Relaxed structures from a DFT study of the etch step *ZnF + HF(g) → *ZnF-F + H (on 1 O) (HF splitting its H-F bond) on fluorinated wurtzite ZnO(0001), with 5.6 bridging F per nm²

They can include metastable forms, forms that only their symmetry keeps from distorting, and reference structures, such as a clean host or a free molecule. Many lattices were held, and may come from another functional. Learned potentials proposed many of the starting structures, and made any amorphous part.

A slab (7 F, 7 H, 48 O and 48 Zn atoms), relaxed in r2SCAN+rVV10 with the first 54 atoms held:
110
Lattice="11.174 0 0 -5.587 9.677 0 0 0 25" pbc="T T F"
H 0.863 1.576 6
H 6.45 1.576 6
H 0.863 4.802 6
H 6.45 4.801 6
H 0.863 8.027 6
H 6.45 8.027 6
O 0.86 1.577 6.964
O 6.447 1.577 6.964
O 3.672 3.197 6.997
O 9.259 3.197 6.997
O 0.86 4.803 6.964
O 6.447 4.803 6.964
O -1.915 6.423 6.997
O 3.672 6.423 6.997
O 0.86 8.028 6.964
O 6.447 8.029 6.964
O -1.915 9.648 6.997
O 3.672 9.649 6.997
Zn 4.475 1.585 7.592
Zn 10.062 1.585 7.592
Zn 1.898 3.19 7.626
Zn 7.486 3.19 7.626
Zn -1.112 4.81 7.592
Zn 4.475 4.81 7.592
Zn -3.689 6.416 7.626
Zn 1.899 6.416 7.626
Zn -1.112 8.036 7.592
Zn 4.475 8.036 7.592
Zn -3.689 9.642 7.626
Zn 1.898 9.642 7.626
O 4.606 1.587 9.586
O 10.193 1.587 9.586
O 1.751 3.179 9.559
O 7.339 3.179 9.559
O -0.981 4.812 9.586
O 4.606 4.812 9.586
O 1.752 6.405 9.559
O 7.339 6.405 9.559
O -0.981 8.038 9.586
O 4.606 8.038 9.586
O -3.836 9.63 9.559
O 1.751 9.63 9.559
Zn 3.638 3.2 10.166
Zn 9.225 3.2 10.166
Zn -1.949 6.425 10.166
Zn 3.638 6.425 10.166
Zn -1.949 9.651 10.166
Zn 3.638 9.651 10.166
Zn 0.864 1.565 10.272
Zn 6.451 1.565 10.272
Zn 0.864 4.791 10.272
Zn 6.451 4.79 10.272
Zn 0.864 8.016 10.272
Zn 6.451 8.016 10.272
O 3.58 3.194 12.141
O 9.181 3.194 12.124
O -2.006 6.437 12.131
O 3.593 6.394 12.142
O 3.584 9.63 12.131
O -1.993 9.668 12.143
O 0.87 1.55 12.22
O 6.463 1.568 12.235
O 0.866 4.828 12.22
O 6.464 4.809 12.235
O 0.888 8.021 12.235
O 6.472 8.034 12.234
Zn 4.558 1.595 12.744
Zn 10.135 1.573 12.69
Zn -1.045 4.818 12.691
Zn 4.561 4.792 12.743
Zn -1.027 8.046 12.693
Zn 4.555 8.016 12.692
Zn 1.737 3.191 12.885
Zn 7.372 3.188 12.929
Zn 1.789 6.414 12.973
Zn 7.366 6.422 12.955
Zn -3.798 9.638 12.973
Zn 1.782 9.635 12.955
O 10.09 1.56 14.619
O -1.088 4.831 14.62
O 4.537 7.993 14.626
O -1.049 8.072 14.626
O 4.56 1.66 14.698
O 4.562 4.73 14.697
O 1.655 3.191 14.86
O 7.406 3.188 14.908
O 1.824 6.399 14.98
O 7.395 6.435 14.963
O 1.809 9.624 14.963
O -3.762 9.658 14.98
Zn 3.524 3.195 15.246
Zn 3.743 0.013 15.345
Zn 9.308 3.194 15.3
Zn 3.741 6.375 15.348
Zn -1.869 6.458 15.305
Zn 3.72 9.611 15.3
Zn 0.661 1.569 15.547
Zn 0.656 4.813 15.548
Zn 6.342 1.579 15.554
Zn 6.346 4.801 15.551
Zn 0.7 8.024 15.554
Zn 6.284 8.037 15.558
F -0.312 3.196 16.643
F -0.281 6.443 16.639
F 5.308 9.628 16.638
F 5.332 6.402 16.657
F -0.253 9.67 16.657
F 5.915 3.206 16.998
F 3.65 3.213 17.271
H 4.719 3.212 17.29

A slab (7 F, 7 H, 48 O and 48 Zn atoms), relaxed in r2SCAN+rVV10 with the first 54 atoms held:
110
Lattice="11.174 0 0 -5.587 9.677 0 0 0 25" pbc="T T F"
H 0.863 1.576 6
H 6.45 1.576 6
H 0.863 4.802 6
H 6.45 4.801 6
H 0.863 8.027 6
H 6.45 8.027 6
O 0.86 1.577 6.964
O 6.447 1.577 6.964
O 3.672 3.197 6.997
O 9.259 3.197 6.997
O 0.86 4.803 6.964
O 6.447 4.803 6.964
O -1.915 6.423 6.997
O 3.672 6.423 6.997
O 0.86 8.028 6.964
O 6.447 8.029 6.964
O -1.915 9.648 6.997
O 3.672 9.649 6.997
Zn 4.475 1.585 7.592
Zn 10.062 1.585 7.592
Zn 1.898 3.19 7.626
Zn 7.486 3.19 7.626
Zn -1.112 4.81 7.592
Zn 4.475 4.81 7.592
Zn -3.689 6.416 7.626
Zn 1.899 6.416 7.626
Zn -1.112 8.036 7.592
Zn 4.475 8.036 7.592
Zn -3.689 9.642 7.626
Zn 1.898 9.642 7.626
O 4.606 1.587 9.586
O 10.193 1.587 9.586
O 1.751 3.179 9.559
O 7.339 3.179 9.559
O -0.981 4.812 9.586
O 4.606 4.812 9.586
O 1.752 6.405 9.559
O 7.339 6.405 9.559
O -0.981 8.038 9.586
O 4.606 8.038 9.586
O -3.836 9.63 9.559
O 1.751 9.63 9.559
Zn 3.638 3.2 10.166
Zn 9.225 3.2 10.166
Zn -1.949 6.425 10.166
Zn 3.638 6.425 10.166
Zn -1.949 9.651 10.166
Zn 3.638 9.651 10.166
Zn 0.864 1.565 10.272
Zn 6.451 1.565 10.272
Zn 0.864 4.791 10.272
Zn 6.451 4.79 10.272
Zn 0.864 8.016 10.272
Zn 6.451 8.016 10.272
O 3.584 3.187 12.114
O 9.196 3.185 12.14
O 3.591 6.383 12.143
O -1.996 6.451 12.143
O -2.004 9.648 12.114
O 3.609 9.65 12.14
O 0.906 1.575 12.22
O 6.511 1.574 12.244
O 0.871 4.826 12.217
O 6.459 8.003 12.218
O 6.448 4.784 12.252
O 0.862 8.042 12.251
Zn 4.611 1.577 12.541
Zn 10.186 1.578 12.741
Zn -1.035 4.825 12.69
Zn 4.552 8.01 12.687
Zn 4.533 4.765 12.782
Zn -1.054 8.069 12.778
Zn 1.769 3.218 12.94
Zn -3.817 9.611 12.945
Zn 7.401 3.201 12.963
Zn 1.779 6.42 12.95
Zn 7.365 6.407 12.95
Zn 1.814 9.625 12.964
H 3.25 1.618 14.252
O 4.196 1.586 14.489
O -1.086 4.847 14.621
O 4.499 7.988 14.617
O 10.21 1.578 14.677
O 4.48 4.688 14.728
O -1.106 8.147 14.723
O 1.768 3.269 14.893
O -3.826 9.562 14.899
O 7.42 3.167 14.973
O 1.794 6.444 14.954
O 7.382 6.386 14.954
O 1.831 9.661 14.974
Zn -1.805 3.19 15.31
Zn 3.71 6.371 15.309
Zn -1.877 6.467 15.311
Zn 3.779 9.644 15.31
Zn 0.678 4.827 15.531
Zn 6.284 4.788 15.519
Zn 0.695 8.042 15.517
Zn 6.259 8.004 15.533
Zn 0.821 1.579 15.712
Zn 6.426 1.579 15.687
Zn 3.594 3.183 15.689
Zn -1.995 9.663 15.662
F 5.376 0.138 16.643
F 5.313 6.372 16.641
F -0.276 6.47 16.642
F 5.386 3.035 16.652
F -0.265 3.258 16.673
F 5.311 9.575 16.674
F 2.729 1.587 16.751

A slab (7 F, 7 H, 48 O and 48 Zn atoms), relaxed in r2SCAN+rVV10 with the first 54 atoms held:
110
Lattice="11.174 0 0 -5.587 9.677 0 0 0 25" pbc="T T F"
H 0.863 1.576 6
H 6.45 1.576 6
H 0.863 4.802 6
H 6.45 4.801 6
H 0.863 8.027 6
H 6.45 8.027 6
O 0.86 1.577 6.964
O 6.447 1.577 6.964
O 3.672 3.197 6.997
O 9.259 3.197 6.997
O 0.86 4.803 6.964
O 6.447 4.803 6.964
O -1.915 6.423 6.997
O 3.672 6.423 6.997
O 0.86 8.028 6.964
O 6.447 8.029 6.964
O -1.915 9.648 6.997
O 3.672 9.649 6.997
Zn 4.475 1.585 7.592
Zn 10.062 1.585 7.592
Zn 1.898 3.19 7.626
Zn 7.486 3.19 7.626
Zn -1.112 4.81 7.592
Zn 4.475 4.81 7.592
Zn -3.689 6.416 7.626
Zn 1.899 6.416 7.626
Zn -1.112 8.036 7.592
Zn 4.475 8.036 7.592
Zn -3.689 9.642 7.626
Zn 1.898 9.642 7.626
O 4.606 1.587 9.586
O 10.193 1.587 9.586
O 1.751 3.179 9.559
O 7.339 3.179 9.559
O -0.981 4.812 9.586
O 4.606 4.812 9.586
O 1.752 6.405 9.559
O 7.339 6.405 9.559
O -0.981 8.038 9.586
O 4.606 8.038 9.586
O -3.836 9.63 9.559
O 1.751 9.63 9.559
Zn 3.638 3.2 10.166
Zn 9.225 3.2 10.166
Zn -1.949 6.425 10.166
Zn 3.638 6.425 10.166
Zn -1.949 9.651 10.166
Zn 3.638 9.651 10.166
Zn 0.864 1.565 10.272
Zn 6.451 1.565 10.272
Zn 0.864 4.791 10.272
Zn 6.451 4.79 10.272
Zn 0.864 8.016 10.272
Zn 6.451 8.016 10.272
O 3.6 3.166 12.125
O 9.207 3.194 12.129
O -2.005 6.443 12.14
O 3.621 6.383 12.134
O -2.002 9.649 12.14
O 0.865 1.58 12.206
O 0.875 4.803 12.207
O 6.463 4.817 12.234
O 6.45 8.009 12.222
O 3.578 9.647 12.151
O 6.473 1.576 12.255
O 0.892 8.027 12.254
Zn 4.552 1.577 12.75
Zn 10.152 1.577 12.744
Zn -1.029 4.829 12.691
Zn -1.033 8.046 12.711
Zn 4.545 8.024 12.706
Zn 4.556 4.756 12.754
Zn 1.783 3.184 12.923
Zn 7.397 3.218 12.898
Zn 1.81 6.381 12.902
Zn -3.845 9.642 12.91
Zn 7.363 6.423 12.977
Zn 1.785 9.641 12.977
O -1.043 4.867 14.621
O 4.475 8.002 14.639
O 4.57 1.506 14.699
O 10.151 1.566 14.68
O 4.528 4.665 14.692
O -1.002 8.088 14.671
O 1.776 3.229 14.857
O 7.475 3.265 14.891
O 1.863 6.353 14.9
O -3.887 9.622 14.871
O 7.407 6.44 14.982
O 1.752 9.651 15.072
Zn -1.795 3.219 15.298
Zn 3.765 6.33 15.299
Zn -1.852 6.462 15.342
Zn -2.007 9.617 15.256
Zn 6.372 1.719 15.398
Zn 0.796 7.909 15.391
Zn 3.734 9.642 15.357
Zn 3.649 3.072 15.497
Zn 0.721 4.781 15.518
Zn 6.304 4.801 15.563
Zn 6.249 8.038 15.557
Zn 0.783 1.613 15.667
F 5.325 6.375 16.644
F -0.189 6.483 16.618
F 5.497 3.112 16.664
F -0.263 3.258 16.657
F 5.302 9.583 16.682
F 2.567 1.948 17.006
F 3.729 0.012 17.271
H 3.176 0.947 17.301

A slab (7 F, 7 H, 48 O and 48 Zn atoms), relaxed in r2SCAN+rVV10 with the first 54 atoms held:
110
Lattice="11.174 0 0 -5.587 9.677 0 0 0 25" pbc="T T F"
H 0.863 1.576 6
H 6.45 1.576 6
H 0.863 4.802 6
H 6.45 4.801 6
H 0.863 8.027 6
H 6.45 8.027 6
O 0.86 1.577 6.964
O 6.447 1.577 6.964
O 3.672 3.197 6.997
O 9.259 3.197 6.997
O 0.86 4.803 6.964
O 6.447 4.803 6.964
O -1.915 6.423 6.997
O 3.672 6.423 6.997
O 0.86 8.028 6.964
O 6.447 8.029 6.964
O -1.915 9.648 6.997
O 3.672 9.649 6.997
Zn 4.475 1.585 7.592
Zn 10.062 1.585 7.592
Zn 1.898 3.19 7.626
Zn 7.486 3.19 7.626
Zn -1.112 4.81 7.592
Zn 4.475 4.81 7.592
Zn -3.689 6.416 7.626
Zn 1.899 6.416 7.626
Zn -1.112 8.036 7.592
Zn 4.475 8.036 7.592
Zn -3.689 9.642 7.626
Zn 1.898 9.642 7.626
O 4.606 1.587 9.586
O 10.193 1.587 9.586
O 1.751 3.179 9.559
O 7.339 3.179 9.559
O -0.981 4.812 9.586
O 4.606 4.812 9.586
O 1.752 6.405 9.559
O 7.339 6.405 9.559
O -0.981 8.038 9.586
O 4.606 8.038 9.586
O -3.836 9.63 9.559
O 1.751 9.63 9.559
Zn 3.638 3.2 10.166
Zn 9.225 3.2 10.166
Zn -1.949 6.425 10.166
Zn 3.638 6.425 10.166
Zn -1.949 9.651 10.166
Zn 3.638 9.651 10.166
Zn 0.864 1.565 10.272
Zn 6.451 1.565 10.272
Zn 0.864 4.791 10.272
Zn 6.451 4.79 10.272
Zn 0.864 8.016 10.272
Zn 6.451 8.016 10.272
O 3.594 3.19 12.138
O 9.179 3.185 12.142
O -1.994 6.425 12.137
O 3.587 6.429 12.143
O -1.975 9.649 12.113
O 0.882 1.6 12.223
O 6.448 1.605 12.227
O 0.892 4.809 12.234
O 6.479 4.795 12.234
O 0.855 8.001 12.226
O 6.468 8.004 12.222
O 3.598 9.645 12.155
Zn 10.163 1.593 12.715
Zn -1.025 4.811 12.69
Zn 4.562 4.806 12.691
Zn 4.574 8.017 12.713
Zn 4.542 1.574 12.755
Zn -1.052 8.045 12.752
Zn -3.788 9.64 12.882
Zn 1.728 9.639 12.857
Zn 1.794 3.202 12.962
Zn 7.376 3.192 12.979
Zn 1.781 6.417 12.979
Zn 7.38 6.404 12.961
O -1.045 4.795 14.621
O 4.545 4.821 14.621
O 10.163 1.544 14.688
O 4.495 1.552 14.688
O -1.093 8.063 14.684
O 4.574 8.071 14.685
O -3.799 9.647 14.81
O 1.736 9.644 14.844
O 1.817 3.221 14.97
O 7.417 3.165 14.985
O 1.828 6.447 14.985
O 7.403 6.393 14.968
Zn 3.602 9.646 15.035
Zn 3.733 3.208 15.322
Zn -1.856 6.409 15.323
Zn 3.743 6.428 15.348
Zn 9.33 3.187 15.351
Zn 0.78 1.574 15.523
Zn 6.363 8.04 15.521
Zn -1.918 9.644 15.499
Zn 6.269 1.575 15.566
Zn 0.7 4.819 15.571
Zn 6.291 4.797 15.573
Zn 0.678 8.041 15.563
F 5.32 6.424 16.65
F -0.266 3.196 16.651
F 5.328 3.24 16.652
F -0.267 6.382 16.652
F -0.079 9.648 16.683
F -5.149 9.641 16.964
H -3.865 9.615 17.317
F -2.844 9.59 17.4

A slab (7 F, 7 H, 48 O and 48 Zn atoms), relaxed in r2SCAN+rVV10 with the first 54 atoms held:
110
Lattice="11.174 0 0 -5.587 9.677 0 0 0 25" pbc="T T F"
H 0.863 1.576 6
H 6.45 1.576 6
H 0.863 4.802 6
H 6.45 4.801 6
H 0.863 8.027 6
H 6.45 8.027 6
O 0.86 1.577 6.964
O 6.447 1.577 6.964
O 3.672 3.197 6.997
O 9.259 3.197 6.997
O 0.86 4.803 6.964
O 6.447 4.803 6.964
O -1.915 6.423 6.997
O 3.672 6.423 6.997
O 0.86 8.028 6.964
O 6.447 8.029 6.964
O -1.915 9.648 6.997
O 3.672 9.649 6.997
Zn 4.475 1.585 7.592
Zn 10.062 1.585 7.592
Zn 1.898 3.19 7.626
Zn 7.486 3.19 7.626
Zn -1.112 4.81 7.592
Zn 4.475 4.81 7.592
Zn -3.689 6.416 7.626
Zn 1.899 6.416 7.626
Zn -1.112 8.036 7.592
Zn 4.475 8.036 7.592
Zn -3.689 9.642 7.626
Zn 1.898 9.642 7.626
O 4.606 1.587 9.586
O 10.193 1.587 9.586
O 1.751 3.179 9.559
O 7.339 3.179 9.559
O -0.981 4.812 9.586
O 4.606 4.812 9.586
O 1.752 6.405 9.559
O 7.339 6.405 9.559
O -0.981 8.038 9.586
O 4.606 8.038 9.586
O -3.836 9.63 9.559
O 1.751 9.63 9.559
Zn 3.638 3.2 10.166
Zn 9.225 3.2 10.166
Zn -1.949 6.425 10.166
Zn 3.638 6.425 10.166
Zn -1.949 9.651 10.166
Zn 3.638 9.651 10.166
Zn 0.864 1.565 10.272
Zn 6.451 1.565 10.272
Zn 0.864 4.791 10.272
Zn 6.451 4.79 10.272
Zn 0.864 8.016 10.272
Zn 6.451 8.016 10.272
O 3.597 3.166 12.142
O 9.174 3.204 12.131
O -1.989 6.441 12.143
O 3.583 6.395 12.13
O -2.004 9.641 12.141
O 3.598 9.637 12.125
O 0.871 1.596 12.219
O 6.467 1.576 12.235
O 0.887 4.79 12.234
O 6.479 4.803 12.234
O 0.88 8.014 12.234
O 6.456 7.993 12.219
Zn 4.562 1.564 12.742
Zn 10.136 1.583 12.691
Zn -1.029 4.818 12.695
Zn 4.564 4.788 12.691
Zn -1.022 8.044 12.743
Zn 4.546 8.012 12.691
Zn -3.849 9.631 12.881
Zn 1.788 9.632 12.929
Zn 1.792 3.186 12.969
Zn 7.372 3.189 12.955
Zn 1.782 6.402 12.956
Zn 7.381 6.409 12.974
O 10.093 1.592 14.62
O -1.047 4.838 14.629
O 4.546 4.759 14.624
O 4.505 7.996 14.62
O 4.565 1.497 14.696
O -1.021 8.104 14.697
O -3.928 9.63 14.856
O 1.824 9.63 14.91
O 1.829 3.164 14.976
O 7.401 3.196 14.964
O 1.812 6.388 14.964
O 7.418 6.423 14.981
Zn -2.059 9.639 15.24
Zn 3.746 3.144 15.343
Zn 9.313 3.218 15.304
Zn 3.723 6.37 15.305
Zn -1.839 6.458 15.35
Zn 3.726 9.631 15.301
Zn 0.667 1.575 15.541
Zn 6.251 8.007 15.547
Zn 6.346 1.568 15.554
Zn 0.704 4.787 15.552
Zn 6.293 4.798 15.557
Zn 0.761 8.025 15.554
F -0.272 3.208 16.637
F 5.311 6.385 16.639
F 5.281 9.632 16.642
F 5.334 3.169 16.657
F -0.249 6.442 16.658
F 0.329 9.658 16.998
F -1.936 9.644 17.266
H -0.867 9.652 17.288

A slab (7 F, 7 H, 48 O and 48 Zn atoms), relaxed in r2SCAN+rVV10 with the first 54 atoms held:
110
Lattice="11.174 0 0 -5.587 9.677 0 0 0 25" pbc="T T F"
H 0.863 1.576 6
H 6.45 1.576 6
H 0.863 4.802 6
H 6.45 4.801 6
H 0.863 8.027 6
H 6.45 8.027 6
O 0.86 1.577 6.964
O 6.447 1.577 6.964
O 3.672 3.197 6.997
O 9.259 3.197 6.997
O 0.86 4.803 6.964
O 6.447 4.803 6.964
O -1.915 6.423 6.997
O 3.672 6.423 6.997
O 0.86 8.028 6.964
O 6.447 8.029 6.964
O -1.915 9.648 6.997
O 3.672 9.649 6.997
Zn 4.475 1.585 7.592
Zn 10.062 1.585 7.592
Zn 1.898 3.19 7.626
Zn 7.486 3.19 7.626
Zn -1.112 4.81 7.592
Zn 4.475 4.81 7.592
Zn -3.689 6.416 7.626
Zn 1.899 6.416 7.626
Zn -1.112 8.036 7.592
Zn 4.475 8.036 7.592
Zn -3.689 9.642 7.626
Zn 1.898 9.642 7.626
O 4.606 1.587 9.586
O 10.193 1.587 9.586
O 1.751 3.179 9.559
O 7.339 3.179 9.559
O -0.981 4.812 9.586
O 4.606 4.812 9.586
O 1.752 6.405 9.559
O 7.339 6.405 9.559
O -0.981 8.038 9.586
O 4.606 8.038 9.586
O -3.836 9.63 9.559
O 1.751 9.63 9.559
Zn 3.638 3.2 10.166
Zn 9.225 3.2 10.166
Zn -1.949 6.425 10.166
Zn 3.638 6.425 10.166
Zn -1.949 9.651 10.166
Zn 3.638 9.651 10.166
Zn 0.864 1.565 10.272
Zn 6.451 1.565 10.272
Zn 0.864 4.791 10.272
Zn 6.451 4.79 10.272
Zn 0.864 8.016 10.272
Zn 6.451 8.016 10.272
O 9.169 3.21 12.137
O -2.011 6.435 12.129
O 3.6 6.42 12.14
O -1.986 9.645 12.118
O 3.619 9.625 12.148
O 0.866 1.622 12.213
O 6.455 1.556 12.243
O 3.582 3.159 12.152
O 0.865 4.82 12.237
O 6.462 4.779 12.223
O 0.882 8.028 12.225
O 6.475 7.995 12.228
Zn 10.136 1.596 12.696
Zn -1.05 4.836 12.732
Zn 4.55 4.786 12.685
Zn -1.035 8.035 12.727
Zn 4.558 1.553 12.774
Zn 4.578 8.008 12.752
Zn -3.836 9.628 12.786
Zn 7.36 3.172 12.947
Zn 1.785 6.425 12.947
Zn 1.795 9.627 12.944
Zn 1.77 3.228 12.967
Zn 7.373 6.376 12.982
H 2.576 1.207 14.498
O 10.081 1.615 14.633
O 4.534 4.786 14.615
O -1.001 8.027 14.642
O 1.971 0.473 14.719
O 4.458 1.502 14.732
O -1.099 4.869 14.666
O 4.689 8.006 14.701
O 7.35 6.297 14.948
O 1.857 6.436 14.945
O 1.866 9.614 14.94
O 7.361 3.117 14.952
O 1.798 3.282 14.994
Zn 3.791 9.614 15.246
Zn 9.261 3.244 15.301
Zn 3.755 6.41 15.31
Zn 3.725 3.206 15.362
Zn -1.928 6.503 15.439
Zn 6.276 4.725 15.542
Zn 0.756 8.017 15.539
Zn 6.286 1.521 15.552
Zn 0.601 1.725 15.629
Zn 0.67 4.881 15.55
Zn -1.814 9.485 15.637
Zn 6.334 7.838 15.879
F -3.025 8.237 16.64
F 5.536 9.675 16.579
F -0.345 3.225 16.681
F 5.305 3.203 16.668
F -0.204 6.429 16.668
F -0.092 9.641 16.736
F 5.244 6.328 16.752
